Relaxed surfaces of Ni3CoPt2 (C2/m)

Miller indices refer to the conventional cell with roughly a = 4.5 Å, b = 7.8 Å, c = 8.5 Å, beta = 100.2°. A slab's termination, or an adsorbate's site, needn't be the most stable one. Unless it was free, the lattice is the bulk crystal's, which may come from another functional.

A (001) slab (4 Co, 12 Ni and 8 Pt atoms, net moment 18.8 μB), relaxed in RPBE:
24
Lattice="4.6106 0 0 2.3053 4.0029 0 0 0 29.0054" pbc="T T F"
Pt 3.056 1.333 7.141
Pt 5.361 2.67 7.141
Co 0.748 0 7.24
Ni 3.851 0 9.255
Ni 1.502 1.309 9.259
Ni 3.808 2.694 9.259
Ni 2.249 0 11.231
Ni 4.608 1.294 11.232
Ni 2.303 2.709 11.232
Pt 3.061 1.324 13.333
Pt 5.366 2.679 13.333
Co 0.731 0 13.392
Co 3.824 0 15.614
Pt 1.494 1.324 15.672
Pt 3.8 2.679 15.672
Ni 2.306 0 17.774
Ni 4.557 1.294 17.774
Ni 2.252 2.709 17.774
Ni 3.053 1.309 19.746
Ni 5.358 2.694 19.746
Ni 0.704 0 19.751
Co 3.807 0 21.766
Pt 1.499 1.333 21.865
Pt 3.805 2.67 21.865

A (001) slab with O added as an adsorbate (12 Co, 36 Ni, 1 O and 24 Pt atoms, net moment 55.8 μB), relaxed in RPBE with the first 36 atoms held:
73
Lattice="6.9159 4.0029 0 -6.9159 4.0029 0 0 0 29.0054" pbc="T T F"
Pt -1.555 1.333 5.891
Pt -3.86 2.67 5.891
Pt 0.751 2.67 5.891
Pt -3.86 5.336 5.891
Pt 0.751 5.336 5.891
Pt -1.555 6.673 5.891
Co -6.168 4.003 5.99
Co -1.557 4.003 5.99
Co 3.054 4.003 5.99
Ni 1.502 1.309 8.009
Ni -0.803 2.694 8.009
Ni 3.808 2.694 8.009
Ni -3.064 4.003 8.005
Ni 1.546 4.003 8.005
Ni 6.157 4.003 8.005
Ni -0.803 5.311 8.009
Ni 3.808 5.311 8.009
Ni 1.502 6.697 8.009
Ni -0.002 1.294 9.982
Ni -2.307 2.709 9.982
Ni 2.303 2.709 9.982
Ni -4.667 4.003 9.981
Ni -0.057 4.003 9.981
Ni 4.554 4.003 9.981
Ni -2.307 5.297 9.982
Ni 2.303 5.297 9.982
Ni -0.002 6.712 9.982
Pt -1.55 1.324 12.083
Pt -3.855 2.679 12.083
Pt 0.755 2.679 12.083
Co -6.185 4.003 12.142
Co -1.574 4.003 12.142
Co 3.037 4.003 12.142
Pt -3.855 5.327 12.083
Pt 0.755 5.327 12.083
Pt -1.55 6.682 12.083
Pt 1.494 1.322 14.418
Pt -0.811 2.675 14.415
Pt 3.799 2.675 14.419
Co -3.092 4 14.36
Co 1.52 3.999 14.359
Co 6.13 3.998 14.372
Pt -0.811 5.323 14.429
Pt 3.8 5.321 14.415
Pt 1.496 6.678 14.43
Ni -0.05 1.297 16.527
Ni -2.361 2.71 16.509
Ni 2.258 2.697 16.529
Ni -4.613 4.011 16.529
Ni 0.01 3.991 16.52
Ni 4.604 4 16.527
Ni -2.365 5.302 16.53
Ni 2.255 5.281 16.52
Ni -0.061 6.72 16.523
Ni -1.555 1.3 18.482
Ni -3.862 2.689 18.468
Ni 0.768 2.689 18.505
Ni -6.197 4.031 18.513
Ni -1.599 3.996 18.472
Ni 3.002 3.981 18.51
Ni -3.869 5.319 18.521
Ni 0.754 5.299 18.472
Ni -1.592 6.698 18.509
Co -3.083 3.954 20.489
Co 6.117 3.992 20.499
Pt -0.822 2.659 20.586
Co 1.483 4.033 20.62
Pt -0.791 5.317 20.565
Pt 3.822 5.346 20.587
Pt 1.507 6.648 20.567
Pt 1.476 1.258 20.734
Pt 3.882 2.653 20.734
O 2.151 2.871 21.879

A (001) slab with O added as an adsorbate (12 Co, 36 Ni, 1 O and 24 Pt atoms, net moment 55.9 μB), relaxed in RPBE with the first 36 atoms held:
73
Lattice="6.9159 4.0029 0 -6.9159 4.0029 0 0 0 29.0054" pbc="T T F"
Pt -1.555 1.333 5.891
Pt -3.86 2.67 5.891
Pt 0.751 2.67 5.891
Pt -3.86 5.336 5.891
Pt 0.751 5.336 5.891
Pt -1.555 6.673 5.891
Co -6.168 4.003 5.99
Co -1.557 4.003 5.99
Co 3.054 4.003 5.99
Ni 1.502 1.309 8.009
Ni -0.803 2.694 8.009
Ni 3.808 2.694 8.009
Ni -3.064 4.003 8.005
Ni 1.546 4.003 8.005
Ni 6.157 4.003 8.005
Ni -0.803 5.311 8.009
Ni 3.808 5.311 8.009
Ni 1.502 6.697 8.009
Ni -0.002 1.294 9.982
Ni -2.307 2.709 9.982
Ni 2.303 2.709 9.982
Ni -4.667 4.003 9.981
Ni -0.057 4.003 9.981
Ni 4.554 4.003 9.981
Ni -2.307 5.297 9.982
Ni 2.303 5.297 9.982
Ni -0.002 6.712 9.982
Pt -1.55 1.324 12.083
Pt -3.855 2.679 12.083
Pt 0.755 2.679 12.083
Co -6.185 4.003 12.142
Co -1.574 4.003 12.142
Co 3.037 4.003 12.142
Pt -3.855 5.327 12.083
Pt 0.755 5.327 12.083
Pt -1.55 6.682 12.083
Pt 1.486 1.321 14.431
Pt -0.82 2.674 14.419
Pt 3.792 2.675 14.431
Co -3.1 3.998 14.376
Co 1.511 3.999 14.366
Co 6.121 4 14.365
Pt -0.819 5.322 14.419
Pt 3.792 5.322 14.418
Pt 1.487 6.679 14.419
Ni -0.065 1.293 16.533
Ni -2.364 2.693 16.532
Ni 2.239 2.708 16.536
Ni -4.618 3.988 16.53
Ni -0.013 3.991 16.518
Ni 4.597 4.003 16.533
Ni -2.363 5.283 16.53
Ni 2.248 5.29 16.518
Ni -0.067 6.712 16.516
Ni -1.572 1.306 18.513
Ni -3.851 2.649 18.508
Ni 0.71 2.698 18.509
Ni -6.246 3.998 18.496
Ni -1.591 3.955 18.513
Ni 3.002 4.026 18.514
Ni -3.871 5.295 18.474
Ni 0.736 5.302 18.464
Ni -1.562 6.709 18.49
Co -3.137 4.024 20.494
Co 1.488 3.997 20.505
Pt 1.51 1.317 20.581
Pt 3.786 2.637 20.58
Co 6.141 3.923 20.63
Pt -0.812 5.325 20.577
Pt 1.487 6.656 20.576
Pt -0.795 2.716 20.756
Pt 3.733 5.334 20.756
O -1.443 1.08 21.89
